Relaxed structures from a DFT study of a vacancy of Hf next to a vacancy of O in HfZrO4 (Pc)

They can include metastable forms and reference structures, such as a clean host or a free molecule. Learned potentials proposed many of the starting structures, and made any amorphous part.

A periodic cell (Hf23O95Zr24, charge -2), relaxed in HSE06:
142
Lattice="-5.2703 -10.0914 5.0721 -5.2277 5.0457 -10.1443 5.2845 -5.0457 -10.1443" pbc="T T T"
Zr -0.094 -1.174 -17.748
O -1.385 -4.851 -16.462
O -1.359 0.176 -16.482
O -0.669 -2.205 -15.957
Hf -2.434 -6.204 -15.182
Hf 0.203 -3.885 -15.195
Hf -2.382 -1.19 -15.216
O -3.828 -5.177 -13.986
O -3.782 -0.165 -13.975
O -1.163 -4.879 -13.942
O -1.164 0.164 -13.948
O -4.53 -2.834 -13.468
O -4.518 -7.904 -13.393
O -1.903 -7.217 -13.377
O 0.748 -2.885 -13.401
O -1.863 -2.199 -13.45
Zr -0.144 -6.211 -12.669
Zr 2.508 -3.877 -12.663
Zr -0.139 -1.201 -12.67
Zr -2.731 1.212 -12.663
Zr -2.766 -8.888 -12.645
Zr -5.361 -6.155 -12.605
Zr -2.833 -3.851 -12.575
O -3.821 -5.418 -11.503
O -4.018 -10.289 -11.396
O -1.397 -9.916 -11.4
O 1.278 -5.261 -11.394
O 3.9 -4.886 -11.399
O -1.319 -4.801 -11.386
O -4.068 -0.154 -11.429
O -1.404 0.169 -11.405
O -3.364 -2.712 -11.017
O -5.934 -7.251 -10.854
O -0.695 -7.208 -10.867
O 1.942 -2.867 -10.877
O -3.28 -7.973 -10.783
O -0.667 -2.176 -10.843
O -3.323 2.191 -10.845
Hf -2.451 -1.222 -10.152
Hf -2.438 -11.269 -10.144
Hf -5.05 -8.906 -10.112
Hf 0.14 -8.87 -10.126
Hf -2.474 -6.169 -10.134
Hf 2.838 -6.219 -10.134
Hf 0.206 -3.881 -10.136
Hf -5.059 1.147 -10.115
O -3.813 -10.305 -8.869
O -1.196 -9.926 -8.881
O 1.472 -5.212 -8.879
O -1.167 -4.877 -8.879
O 4.105 -4.884 -8.89
O -3.84 -0.215 -8.878
O -6.501 0.213 -8.89
O -1.189 0.209 -8.866
O -3.747 -5.343 -8.756
O -6.579 -4.909 -8.825
O -7.141 -7.272 -8.356
O -7.143 -2.164 -8.371
O -1.916 -2.188 -8.356
O -1.899 -12.292 -8.348
O -4.552 -7.937 -8.298
O 0.725 -7.89 -8.335
O -1.867 -7.266 -8.311
O 3.356 -7.204 -8.327
O 0.714 -2.871 -8.321
O -4.54 2.162 -8.341
O -4.536 -2.883 -7.908
Zr -5.387 -6.128 -7.676
Zr -7.981 -3.91 -7.655
Zr -0.162 -11.285 -7.598
Zr -2.792 -8.897 -7.608
Zr 2.49 -8.874 -7.587
Zr -0.155 -6.211 -7.593
Zr -2.836 -3.885 -7.608
Zr 2.507 -3.84 -7.601
Zr -5.41 -1.212 -7.556
Zr -0.157 -1.174 -7.621
Zr -2.772 1.166 -7.606
O -1.4 -9.917 -6.351
O -4.037 -10.273 -6.33
O 1.225 -10.274 -6.349
O -4.026 -5.258 -6.258
O -9.257 -5.238 -6.336
O 1.236 -5.217 -6.337
O -1.396 -4.856 -6.324
O -6.624 -4.829 -6.308
O -4.019 -0.19 -6.31
O -1.418 0.188 -6.329
O -0.708 -12.3 -5.826
O -3.311 -7.919 -5.752
O 1.917 -7.885 -5.82
O -5.971 -7.236 -5.798
O -0.702 -7.206 -5.765
O -8.576 -2.848 -5.795
O 1.924 -2.833 -5.812
O -0.697 -2.156 -5.79
O -3.333 2.184 -5.795
O -5.954 -2.137 -5.681
O -3.259 -2.916 -5.613
Hf 0.225 -13.942 -5.053
Hf -2.441 -11.269 -5.068
Hf -5.083 -8.904 -5.079
Hf 0.178 -8.925 -5.092
Hf -7.666 -6.214 -5.069
Hf -2.449 -6.214 -5.056
Hf -5.048 -3.846 -5.055
Hf 0.202 -3.83 -5.114
Hf -2.446 -1.183 -5.047
O -1.204 -9.898 -3.85
O -3.837 -10.294 -3.815
O -9.06 -5.224 -3.797
O -6.432 -4.864 -3.794
O -1.177 -4.816 -3.804
O -3.824 -0.189 -3.788
O -1.196 0.188 -3.803
O -3.797 -5.235 -3.742
O -1.908 -12.297 -3.317
O -4.552 -7.904 -3.27
O 0.706 -2.874 -3.273
O -7.187 -7.219 -3.246
O -1.861 -7.216 -3.219
O -4.541 -2.894 -3.176
O -1.927 -2.165 -3.213
Zr -0.068 -6.156 -2.683
Zr -2.767 -8.931 -2.562
Zr -5.412 -6.225 -2.53
Zr -2.786 -3.868 -2.488
Zr -0.147 -1.19 -2.536
O -1.525 -10.027 -1.389
O -4.091 -10.229 -1.278
O -4.092 -5.208 -1.215
O -1.406 -5.214 -1.236
O -0.751 -2.28 -0.759
O -3.234 -7.894 -0.725
O -5.954 -7.233 -0.72
O -3.316 -2.909 -0.665
Hf -2.421 -11.211 0.001
Hf -5.093 -8.927 -0.004
Hf -2.635 -6.18 0.124
O -3.897 -10.291 1.251
O -3.903 -5.187 1.304
O -4.512 -7.872 1.747

A periodic cell (Hf23O95Zr24, charge -3, net moment 1 μB), relaxed in HSE06:
142
Lattice="-5.2703 -10.0914 5.0721 -5.2277 5.0457 -10.1443 5.2845 -5.0457 -10.1443" pbc="T T T"
Zr -0.104 -1.181 -17.747
O -1.378 -4.851 -16.471
O -1.368 0.168 -16.475
O -0.667 -2.206 -15.952
Hf -2.428 -6.206 -15.191
Hf 0.202 -3.89 -15.204
Hf -2.399 -1.194 -15.201
O -3.832 -5.196 -13.998
O -3.763 -0.16 -13.957
O -1.164 -4.882 -13.948
O -1.149 0.152 -13.944
O -4.537 -2.85 -13.479
O -4.525 -7.914 -13.384
O -1.914 -7.213 -13.375
O 0.747 -2.885 -13.404
O -1.858 -2.207 -13.446
Zr -2.767 -8.89 -12.65
Zr -0.144 -6.214 -12.668
Zr 2.507 -3.872 -12.67
Zr -0.134 -1.205 -12.665
Zr -2.743 1.191 -12.664
Zr -5.366 -6.161 -12.607
Zr -2.84 -3.854 -12.587
O -3.823 -5.426 -11.51
O -4.016 -10.296 -11.396
O -1.388 -9.918 -11.408
O 1.275 -5.248 -11.398
O 3.898 -4.86 -11.4
O -1.32 -4.804 -11.39
O -4.057 -0.144 -11.406
O -1.4 0.17 -11.402
O -3.321 -2.724 -11.019
O -5.932 -7.265 -10.851
O -0.695 -7.217 -10.868
O 1.945 -2.86 -10.879
O -3.278 -7.981 -10.784
O -0.655 -2.168 -10.835
O -3.32 2.198 -10.846
Hf -2.457 -1.213 -10.152
Hf -2.431 -11.269 -10.146
Hf -5.048 -8.916 -10.111
Hf 0.173 -8.888 -10.143
Hf -2.47 -6.175 -10.144
Hf 2.841 -6.216 -10.14
Hf 0.206 -3.878 -10.139
Hf -5.065 1.162 -10.132
O -3.8 -10.304 -8.866
O -1.177 -9.929 -8.891
O 1.469 -5.216 -8.876
O -1.165 -4.882 -8.886
O 4.099 -4.878 -8.883
O -3.833 -0.207 -8.872
O -6.473 0.211 -8.891
O -1.186 0.204 -8.863
O -3.746 -5.349 -8.769
O -6.582 -4.918 -8.827
O -7.141 -7.284 -8.353
O -1.921 -2.191 -8.352
O -1.9 -12.286 -8.348
O -4.549 -7.941 -8.299
O 0.727 -7.909 -8.344
O -1.869 -7.266 -8.316
O 3.351 -7.211 -8.333
O 0.713 -2.874 -8.321
O -7.169 -2.151 -8.349
O -4.54 2.163 -8.328
O -4.537 -2.901 -7.895
Zr -5.389 -6.134 -7.682
Zr -7.98 -3.901 -7.66
Zr -0.142 -11.285 -7.614
Zr -2.784 -8.898 -7.605
Zr 2.493 -8.901 -7.61
Zr -0.151 -6.223 -7.601
Zr -2.834 -3.894 -7.615
Zr 2.503 -3.845 -7.594
Zr -5.41 -1.219 -7.58
Zr -0.158 -1.182 -7.614
Zr -2.775 1.165 -7.606
O 1.235 -10.278 -6.365
O -1.395 -9.92 -6.357
O -4.032 -10.273 -6.327
O -4.021 -5.263 -6.275
O -9.252 -5.229 -6.336
O 1.23 -5.232 -6.331
O -1.391 -4.862 -6.335
O -6.622 -4.832 -6.314
O -4.019 -0.198 -6.313
O -1.419 0.181 -6.328
O -0.698 -12.287 -5.818
O -3.313 -7.922 -5.754
O 1.921 -7.895 -5.828
O -5.965 -7.232 -5.789
O -0.712 -7.224 -5.787
O -8.573 -2.853 -5.781
O 1.921 -2.848 -5.807
O -0.694 -2.171 -5.78
O -3.329 2.178 -5.788
O -5.955 -2.138 -5.689
O -3.252 -2.928 -5.604
Hf 0.219 -13.94 -5.055
Hf -2.436 -11.264 -5.067
Hf -5.079 -8.905 -5.073
Hf 0.185 -8.926 -5.097
Hf -7.67 -6.212 -5.073
Hf -2.444 -6.208 -5.064
Hf 0.197 -3.864 -5.084
Hf -5.054 -3.849 -5.071
Hf -2.443 -1.187 -5.048
O -3.831 -10.294 -3.807
O -1.204 -9.893 -3.846
O -9.065 -5.226 -3.799
O -3.821 -5.238 -3.77
O -6.442 -4.859 -3.8
O -1.194 -4.839 -3.809
O -3.824 -0.189 -3.792
O -1.203 0.191 -3.804
O -1.911 -12.302 -3.317
O -4.563 -7.914 -3.26
O 0.697 -2.871 -3.259
O -7.191 -7.218 -3.248
O -1.914 -7.205 -3.222
O -4.568 -2.885 -3.199
O -1.926 -2.148 -3.206
Zr -0.139 -6.225 -2.568
Zr -2.765 -8.93 -2.533
Zr -5.412 -6.224 -2.54
Zr -2.788 -3.863 -2.527
Zr -0.143 -1.179 -2.53
O -1.54 -10.062 -1.386
O -4.1 -10.239 -1.27
O -1.442 -4.941 -1.262
O -4.067 -5.219 -1.244
O -3.274 -7.905 -0.705
O -5.961 -7.235 -0.722
O -3.331 -2.875 -0.69
O -0.718 -2.206 -0.717
Hf -2.43 -11.232 0.011
Hf -5.095 -8.924 -0.001
Hf -2.522 -6.189 0.04
O -3.898 -10.298 1.252
O -3.859 -5.215 1.264
O -4.541 -7.909 1.783

A periodic cell (Hf23O95Zr24, charge -2), relaxed in DD-r2SCAN (20.5% exact exchange):
142
Lattice="-5.2573 -10.0683 5.0593 -5.2122 5.0342 -10.1186 5.2723 -5.0342 -10.1186" pbc="T T T"
Zr -0.089 -1.171 -17.705
O -1.369 -4.838 -16.423
O -1.343 0.178 -16.442
O -0.661 -2.196 -15.905
Hf 0.204 -3.879 -15.158
Hf -2.374 -1.184 -15.181
Hf -2.426 -6.186 -15.145
O -3.824 -5.174 -13.954
O -1.17 -4.855 -13.909
O -3.774 -0.17 -13.945
O -1.165 0.174 -13.917
O -4.512 -7.897 -13.351
O 0.74 -2.888 -13.359
O -4.521 -2.839 -13.431
O -1.865 -2.181 -13.406
O -1.906 -7.187 -13.332
Zr -2.754 -8.87 -12.618
Zr -0.142 -6.196 -12.641
Zr -5.346 -6.14 -12.577
Zr 2.504 -3.869 -12.633
Zr -0.135 -1.196 -12.64
Zr -2.719 1.209 -12.634
Zr -2.822 -3.845 -12.547
O -3.803 -5.411 -11.477
O -3.996 -10.269 -11.37
O -1.382 -9.889 -11.374
O 1.284 -5.253 -11.367
O 3.9 -4.87 -11.371
O -1.307 -4.788 -11.359
O -4.043 -0.156 -11.401
O -1.389 0.172 -11.377
O -3.356 -2.71 -10.978
O -5.915 -7.232 -10.818
O -0.685 -7.187 -10.829
O 1.941 -2.863 -10.839
O -0.663 -2.168 -10.803
O -3.31 2.181 -10.805
O -3.263 -7.96 -10.744
Hf -2.43 -11.241 -10.121
Hf -5.034 -8.887 -10.09
Hf 0.143 -8.853 -10.105
Hf -2.463 -6.155 -10.11
Hf 2.832 -6.204 -10.111
Hf 0.207 -3.874 -10.112
Hf -2.445 -1.216 -10.13
Hf -5.045 1.139 -10.093
O -3.809 -10.288 -8.851
O -1.199 -9.895 -8.865
O 1.463 -5.208 -8.86
O -1.167 -4.859 -8.861
O 4.088 -4.866 -8.871
O -3.841 -0.229 -8.859
O -6.49 0.221 -8.871
O -6.562 -4.888 -8.814
O -1.194 0.214 -8.85
O -3.739 -5.33 -8.746
O -1.902 -12.253 -8.32
O -4.545 -7.925 -8.271
O 0.717 -7.884 -8.306
O -7.13 -7.239 -8.324
O -1.867 -7.237 -8.28
O 3.341 -7.176 -8.298
O 0.705 -2.875 -8.291
O -1.925 -2.173 -8.325
O -7.13 -2.146 -8.341
O -4.535 2.144 -8.312
O -4.547 -2.906 -7.844
Zr -5.37 -6.108 -7.663
Zr -0.16 -11.257 -7.582
Zr -2.783 -8.878 -7.592
Zr 2.486 -8.856 -7.572
Zr -0.148 -6.195 -7.577
Zr -7.958 -3.9 -7.639
Zr -2.823 -3.88 -7.59
Zr 2.504 -3.833 -7.583
Zr -0.155 -1.17 -7.604
Zr -2.764 1.162 -7.589
Zr -5.393 -1.209 -7.535
O -4.017 -10.253 -6.316
O 1.232 -10.255 -6.336
O -1.387 -9.889 -6.338
O -9.223 -5.229 -6.322
O 1.244 -5.209 -6.321
O -6.597 -4.814 -6.297
O -1.381 -4.84 -6.309
O -3.997 -0.195 -6.295
O -1.404 0.192 -6.314
O -4.002 -5.256 -6.246
O -0.703 -12.268 -5.802
O 1.917 -7.872 -5.796
O -5.951 -7.215 -5.773
O -8.549 -2.844 -5.77
O 1.924 -2.831 -5.788
O -0.69 -2.146 -5.763
O -3.321 2.175 -5.771
O -3.297 -7.908 -5.724
O -0.694 -7.185 -5.74
O -3.238 -2.917 -5.582
O -5.932 -2.122 -5.643
Hf -2.434 -11.239 -5.059
Hf -5.07 -8.886 -5.068
Hf 0.179 -8.907 -5.084
Hf -7.645 -6.197 -5.06
Hf -5.032 -3.838 -5.052
Hf 0.202 -3.824 -5.101
Hf 0.223 -13.913 -5.044
Hf -2.441 -6.199 -5.046
Hf -2.438 -1.178 -5.035
O -3.835 -10.278 -3.81
O -1.208 -9.868 -3.847
O -9.044 -5.22 -3.794
O -6.422 -4.843 -3.792
O -1.179 -4.801 -3.795
O -3.821 -0.195 -3.784
O -1.199 0.196 -3.798
O -3.795 -5.229 -3.741
O -1.909 -12.257 -3.302
O -4.548 -7.897 -3.253
O 0.699 -2.877 -3.256
O -7.176 -7.191 -3.23
O -1.864 -7.19 -3.203
O -4.536 -2.898 -3.161
O -1.929 -2.148 -3.195
Zr -0.065 -6.147 -2.675
Zr -2.759 -8.911 -2.558
Zr -5.397 -6.208 -2.529
Zr -2.777 -3.86 -2.487
Zr -0.143 -1.186 -2.531
O -1.515 -10 -1.386
O -4.072 -10.21 -1.276
O -4.071 -5.2 -1.217
O -1.39 -5.194 -1.229
O -3.226 -7.879 -0.712
O -5.935 -7.212 -0.708
O -3.302 -2.907 -0.653
O -0.745 -2.27 -0.747
Hf -2.416 -11.182 -0.003
Hf -5.079 -8.908 -0.008
Hf -2.626 -6.163 0.118
O -3.893 -10.274 1.243
O -3.9 -5.183 1.292
O -4.509 -7.865 1.752

A periodic cell (Hf23O95Zr24, charge -3, net moment 1 μB), relaxed in DD-r2SCAN (20.5% exact exchange):
142
Lattice="-5.2573 -10.0683 5.0593 -5.2122 5.0342 -10.1186 5.2723 -5.0342 -10.1186" pbc="T T T"
Zr -0.1 -1.175 -17.705
O -1.363 -4.837 -16.433
O -1.353 0.172 -16.434
O -0.66 -2.195 -15.9
Hf -2.422 -6.187 -15.153
Hf 0.203 -3.881 -15.166
Hf -2.393 -1.187 -15.165
O -3.831 -5.191 -13.966
O -1.171 -4.855 -13.915
O -3.757 -0.163 -13.924
O -1.151 0.164 -13.912
O -4.529 -2.851 -13.441
O 0.738 -2.887 -13.361
O -1.861 -2.188 -13.401
O -4.519 -7.904 -13.342
O -1.918 -7.18 -13.33
Zr -2.756 -8.87 -12.623
Zr -0.142 -6.196 -12.641
Zr -5.352 -6.144 -12.58
Zr 2.503 -3.863 -12.641
Zr -2.83 -3.847 -12.558
Zr -0.131 -1.198 -12.635
Zr -2.732 1.19 -12.635
O -3.806 -5.418 -11.484
O -3.995 -10.274 -11.37
O -1.374 -9.889 -11.383
O 1.28 -5.238 -11.371
O -1.309 -4.788 -11.363
O 3.897 -4.842 -11.372
O -4.035 -0.145 -11.375
O -1.386 0.176 -11.375
O -3.309 -2.723 -10.978
O -5.915 -7.244 -10.815
O -0.686 -7.195 -10.829
O 1.944 -2.855 -10.841
O -0.65 -2.157 -10.793
O -3.307 2.191 -10.806
O -3.263 -7.965 -10.746
Hf -2.424 -11.239 -10.124
Hf -5.034 -8.896 -10.089
Hf 0.175 -8.869 -10.123
Hf -2.46 -6.159 -10.12
Hf 2.834 -6.198 -10.117
Hf 0.206 -3.869 -10.115
Hf -2.451 -1.205 -10.129
Hf -5.052 1.16 -10.108
O -1.182 -9.895 -8.874
O 1.459 -5.21 -8.857
O -1.166 -4.862 -8.867
O 4.081 -4.857 -8.864
O -3.832 -0.218 -8.851
O -6.461 0.217 -8.873
O -3.798 -10.285 -8.849
O -3.739 -5.333 -8.759
O -6.566 -4.895 -8.817
O -1.192 0.21 -8.846
O -1.903 -12.244 -8.319
O -4.543 -7.927 -8.272
O 0.719 -7.901 -8.316
O -7.13 -7.25 -8.322
O -1.87 -7.235 -8.285
O 3.336 -7.183 -8.304
O 0.703 -2.878 -8.291
O -1.93 -2.174 -8.318
O -7.156 -2.132 -8.321
O -4.536 2.147 -8.297
O -4.55 -2.923 -7.826
Zr -5.373 -6.113 -7.67
Zr -0.14 -11.255 -7.599
Zr -2.775 -8.877 -7.589
Zr 2.489 -8.881 -7.595
Zr -0.146 -6.206 -7.585
Zr -7.957 -3.888 -7.645
Zr -2.82 -3.888 -7.597
Zr 2.499 -3.836 -7.577
Zr -5.394 -1.215 -7.557
Zr -0.157 -1.177 -7.596
Zr -2.766 1.162 -7.589
O 1.24 -10.256 -6.352
O -4.012 -10.252 -6.314
O -1.382 -9.891 -6.344
O -3.998 -5.259 -6.263
O -9.219 -5.217 -6.323
O 1.236 -5.223 -6.315
O -6.597 -4.815 -6.304
O -1.377 -4.845 -6.321
O -3.999 -0.202 -6.297
O -1.407 0.187 -6.313
O -0.693 -12.252 -5.794
O 1.92 -7.879 -5.804
O -5.946 -7.209 -5.764
O -0.706 -7.202 -5.762
O -8.547 -2.847 -5.755
O 1.918 -2.844 -5.782
O -0.688 -2.16 -5.753
O -3.318 2.171 -5.762
O -3.3 -7.909 -5.727
O -5.935 -2.12 -5.65
O -3.232 -2.928 -5.569
Hf -2.43 -11.233 -5.058
Hf -5.067 -8.885 -5.063
Hf 0.184 -8.905 -5.088
Hf -7.65 -6.193 -5.064
Hf -2.437 -6.192 -5.054
Hf 0.196 -3.856 -5.071
Hf -5.038 -3.839 -5.07
Hf 0.217 -13.909 -5.045
Hf -2.435 -1.18 -5.035
O -3.831 -10.277 -3.802
O -1.211 -9.86 -3.844
O -9.05 -5.22 -3.795
O -3.821 -5.231 -3.769
O -6.433 -4.836 -3.799
O -1.198 -4.822 -3.802
O -3.823 -0.194 -3.787
O -1.207 0.2 -3.799
O -1.913 -12.261 -3.302
O -4.561 -7.906 -3.243
O -7.181 -7.188 -3.232
O -1.919 -7.178 -3.206
O -4.566 -2.888 -3.183
O 0.687 -2.873 -3.241
O -1.928 -2.128 -3.185
Zr -0.139 -6.213 -2.556
Zr -2.761 -8.909 -2.531
Zr -5.398 -6.205 -2.539
Zr -2.781 -3.853 -2.528
Zr -0.14 -1.172 -2.525
O -1.531 -10.032 -1.384
O -4.082 -10.218 -1.268
O -1.429 -4.916 -1.258
O -4.046 -5.21 -1.246
O -3.267 -7.888 -0.693
O -5.943 -7.211 -0.71
O -3.318 -2.871 -0.678
O -0.711 -2.191 -0.702
Hf -2.426 -11.201 0.007
Hf -5.082 -8.903 -0.005
Hf -2.513 -6.17 0.032
O -3.895 -10.279 1.244
O -3.856 -5.209 1.253
O -4.539 -7.899 1.787

A periodic cell (Hf23O95Zr24, charge -2), relaxed in r2SCAN:
142
Lattice="-5.2808 -10.1022 5.078 -5.2348 5.0511 -10.1561 5.2962 -5.0511 -10.1561" pbc="T T T"
Zr -0.087 -1.175 -17.774
O -1.378 -4.854 -16.481
O -1.351 0.18 -16.499
O -0.663 -2.207 -15.962
Hf -2.435 -6.207 -15.204
Hf 0.208 -3.892 -15.217
Hf -2.382 -1.189 -15.239
O -3.835 -5.192 -14.006
O -1.169 -4.869 -13.961
O -3.786 -0.172 -13.997
O -1.165 0.177 -13.968
O -4.547 -2.853 -13.475
O -1.877 -2.186 -13.456
O -4.536 -7.925 -13.401
O -1.918 -7.209 -13.382
O 0.74 -2.901 -13.408
Zr -2.765 -8.9 -12.667
Zr -0.14 -6.216 -12.691
Zr 2.517 -3.882 -12.682
Zr -0.135 -1.2 -12.689
Zr -2.729 1.212 -12.682
Zr -5.368 -6.159 -12.626
Zr -2.833 -3.858 -12.595
O -3.822 -5.432 -11.514
O -4.016 -10.304 -11.408
O -1.392 -9.923 -11.414
O 1.288 -5.272 -11.406
O 3.916 -4.886 -11.409
O -1.313 -4.804 -11.399
O -4.064 -0.163 -11.439
O -1.399 0.172 -11.415
O -3.364 -2.727 -11.01
O -5.94 -7.257 -10.853
O -0.689 -7.215 -10.868
O 1.951 -2.87 -10.878
O -3.277 -7.984 -10.781
O -0.665 -2.178 -10.84
O -3.324 2.19 -10.843
Hf -2.44 -11.279 -10.161
Hf -2.471 -6.175 -10.151
Hf 2.847 -6.224 -10.151
Hf 0.21 -3.887 -10.153
Hf -2.455 -1.223 -10.168
Hf -5.054 -8.917 -10.13
Hf 0.145 -8.883 -10.144
Hf -5.066 1.143 -10.133
O -3.821 -10.326 -8.883
O -1.2 -9.926 -8.896
O 1.474 -5.228 -8.893
O -6.585 -4.9 -8.851
O -1.169 -4.873 -8.895
O 4.111 -4.88 -8.904
O -3.852 -0.231 -8.891
O -6.514 0.225 -8.905
O -1.193 0.218 -8.881
O -3.753 -5.349 -8.783
O -1.914 -12.292 -8.351
O -7.165 -7.26 -8.354
O -7.164 -2.154 -8.376
O -1.934 -2.178 -8.355
O -4.569 -7.953 -8.302
O 0.716 -7.913 -8.337
O -1.88 -7.258 -8.309
O 3.352 -7.198 -8.329
O 0.704 -2.888 -8.322
O -4.559 2.149 -8.343
O -4.567 -2.914 -7.886
Zr -5.393 -6.129 -7.695
Zr -7.992 -3.914 -7.67
Zr -0.16 -11.296 -7.612
Zr -2.795 -8.908 -7.622
Zr 2.497 -8.885 -7.602
Zr -0.148 -6.215 -7.607
Zr -2.834 -3.892 -7.623
Zr 2.516 -3.846 -7.614
Zr -5.416 -1.211 -7.567
Zr -0.153 -1.174 -7.634
Zr -2.774 1.165 -7.621
O 1.234 -10.29 -6.356
O -1.397 -9.921 -6.357
O -4.038 -10.288 -6.335
O -4.023 -5.273 -6.269
O -9.266 -5.247 -6.341
O 1.247 -5.228 -6.342
O -1.392 -4.855 -6.331
O -6.629 -4.831 -6.319
O -4.018 -0.196 -6.315
O -1.413 0.194 -6.334
O -0.706 -12.312 -5.821
O 1.926 -7.896 -5.814
O -5.978 -7.243 -5.791
O -0.696 -7.211 -5.758
O -8.586 -2.851 -5.788
O 1.932 -2.838 -5.807
O -0.693 -2.157 -5.783
O -3.335 2.185 -5.79
O -3.313 -7.93 -5.744
O -5.959 -2.134 -5.666
O -3.257 -2.921 -5.605
Hf 0.227 -13.959 -5.064
Hf -2.444 -11.277 -5.079
Hf -5.091 -8.916 -5.088
Hf 0.181 -8.936 -5.105
Hf -7.678 -6.219 -5.082
Hf -2.45 -6.219 -5.068
Hf -5.053 -3.851 -5.072
Hf 0.206 -3.836 -5.123
Hf -2.447 -1.181 -5.057
O -1.208 -9.899 -3.86
O -3.846 -10.316 -3.822
O -9.079 -5.24 -3.807
O -3.807 -5.249 -3.755
O -6.446 -4.857 -3.806
O -1.183 -4.811 -3.812
O -3.833 -0.198 -3.797
O -1.199 0.199 -3.812
O -1.921 -12.297 -3.314
O -4.572 -7.926 -3.265
O 0.699 -2.89 -3.269
O -7.212 -7.213 -3.243
O -1.877 -7.211 -3.219
O -4.559 -2.909 -3.175
O -1.941 -2.152 -3.208
Zr -0.068 -6.165 -2.689
Zr -2.769 -8.939 -2.57
Zr -5.42 -6.229 -2.541
Zr -2.787 -3.872 -2.497
Zr -0.143 -1.19 -2.543
O -1.522 -10.031 -1.386
O -4.092 -10.245 -1.276
O -4.093 -5.217 -1.218
O -1.4 -5.212 -1.234
O -3.238 -7.903 -0.713
O -5.962 -7.239 -0.708
O -3.318 -2.914 -0.654
O -0.749 -2.282 -0.748
Hf -2.426 -11.219 -0.005
Hf -5.101 -8.938 -0.009
Hf -2.636 -6.182 0.116
O -3.905 -10.312 1.248
O -3.913 -5.203 1.298
O -4.534 -7.896 1.761

A periodic cell (Hf23O95Zr24, charge -3, net moment 1 μB), relaxed in r2SCAN:
142
Lattice="-5.2808 -10.1022 5.078 -5.2348 5.0511 -10.1561 5.2962 -5.0511 -10.1561" pbc="T T T"
Zr -0.098 -1.179 -17.773
O -1.371 -4.852 -16.49
O -1.361 0.174 -16.492
O -0.662 -2.205 -15.956
Hf -2.43 -6.207 -15.212
Hf 0.206 -3.895 -15.226
Hf -2.4 -1.191 -15.224
O -3.841 -5.209 -14.017
O -1.171 -4.869 -13.967
O -3.771 -0.169 -13.977
O -1.153 0.168 -13.963
O -4.554 -2.865 -13.487
O -1.874 -2.193 -13.451
O -4.543 -7.932 -13.391
O -1.929 -7.202 -13.38
O 0.737 -2.9 -13.411
Zr -2.767 -8.9 -12.672
Zr -0.14 -6.217 -12.691
Zr 2.516 -3.876 -12.689
Zr -0.131 -1.202 -12.684
Zr -2.742 1.193 -12.683
Zr -5.374 -6.163 -12.628
Zr -2.84 -3.859 -12.606
O -3.825 -5.438 -11.521
O -4.015 -10.309 -11.408
O -1.383 -9.923 -11.422
O 1.284 -5.257 -11.41
O 3.912 -4.859 -11.411
O -1.315 -4.804 -11.403
O -4.055 -0.15 -11.416
O -1.395 0.176 -11.413
O -3.323 -2.737 -11.013
O -5.94 -7.269 -10.85
O -0.69 -7.222 -10.868
O 1.953 -2.862 -10.879
O -3.276 -7.99 -10.782
O -0.653 -2.168 -10.832
O -3.322 2.2 -10.844
Hf -2.434 -11.277 -10.164
Hf 0.176 -8.898 -10.162
Hf -2.468 -6.179 -10.161
Hf 2.848 -6.219 -10.156
Hf 0.209 -3.882 -10.156
Hf -2.461 -1.212 -10.167
Hf -5.054 -8.925 -10.128
Hf -5.073 1.161 -10.148
O -3.811 -10.324 -8.88
O -1.183 -9.925 -8.906
O 1.47 -5.229 -8.89
O -6.588 -4.906 -8.854
O -1.167 -4.876 -8.901
O 4.104 -4.872 -8.897
O -3.845 -0.221 -8.885
O -6.488 0.225 -8.905
O -1.191 0.214 -8.878
O -3.754 -5.353 -8.795
O -1.915 -12.283 -8.35
O -7.166 -7.271 -8.351
O -1.939 -2.178 -8.351
O -4.566 -7.956 -8.302
O 0.718 -7.928 -8.347
O -1.883 -7.256 -8.314
O 3.346 -7.203 -8.333
O 0.703 -2.89 -8.322
O -7.192 -2.138 -8.35
O -4.559 2.152 -8.329
O -4.57 -2.932 -7.869
Zr -5.396 -6.133 -7.701
Zr -7.992 -3.903 -7.675
Zr -0.141 -11.293 -7.628
Zr -2.788 -8.907 -7.62
Zr 2.5 -8.91 -7.625
Zr -0.146 -6.226 -7.615
Zr -2.833 -3.9 -7.63
Zr 2.512 -3.849 -7.608
Zr -5.419 -1.218 -7.591
Zr -0.155 -1.18 -7.627
Zr -2.777 1.166 -7.62
O 1.243 -10.292 -6.371
O -1.391 -9.923 -6.363
O -4.033 -10.287 -6.333
O -4.019 -5.276 -6.285
O -9.263 -5.236 -6.342
O 1.239 -5.241 -6.336
O -1.387 -4.859 -6.343
O -6.628 -4.832 -6.326
O -4.019 -0.203 -6.318
O -1.415 0.189 -6.333
O -0.696 -12.297 -5.813
O 1.928 -7.903 -5.821
O -5.973 -7.237 -5.782
O -0.708 -7.227 -5.779
O -8.585 -2.855 -5.772
O 1.928 -2.85 -5.801
O -0.691 -2.17 -5.773
O -3.332 2.181 -5.782
O -3.315 -7.932 -5.746
O -5.963 -2.133 -5.673
O -3.251 -2.931 -5.593
Hf 0.22 -13.955 -5.065
Hf -2.44 -11.271 -5.078
Hf -5.087 -8.915 -5.083
Hf 0.186 -8.935 -5.109
Hf -7.682 -6.215 -5.085
Hf -2.446 -6.212 -5.077
Hf -5.059 -3.852 -5.089
Hf 0.199 -3.867 -5.095
Hf -2.445 -1.184 -5.057
O -1.21 -9.891 -3.856
O -3.841 -10.314 -3.814
O -3.832 -5.252 -3.783
O -9.085 -5.241 -3.808
O -6.457 -4.85 -3.813
O -1.199 -4.832 -3.82
O -3.835 -0.197 -3.8
O -1.207 0.203 -3.813
O -1.925 -12.3 -3.315
O -4.583 -7.934 -3.255
O 0.687 -2.886 -3.255
O -7.216 -7.211 -3.244
O -1.929 -7.197 -3.22
O -4.588 -2.9 -3.196
O -1.939 -2.134 -3.199
Zr -5.421 -6.226 -2.551
Zr -0.136 -6.227 -2.578
Zr -2.769 -8.936 -2.542
Zr -2.791 -3.868 -2.538
Zr -0.14 -1.178 -2.537
O -1.537 -10.064 -1.384
O -4.101 -10.253 -1.269
O -1.438 -4.942 -1.262
O -4.069 -5.227 -1.247
O -3.277 -7.912 -0.693
O -5.969 -7.238 -0.71
O -3.333 -2.878 -0.678
O -0.716 -2.206 -0.704
Hf -2.437 -11.238 0.005
Hf -5.104 -8.933 -0.006
Hf -2.527 -6.19 0.035
O -3.907 -10.317 1.249
O -3.872 -5.228 1.261
O -4.562 -7.928 1.793
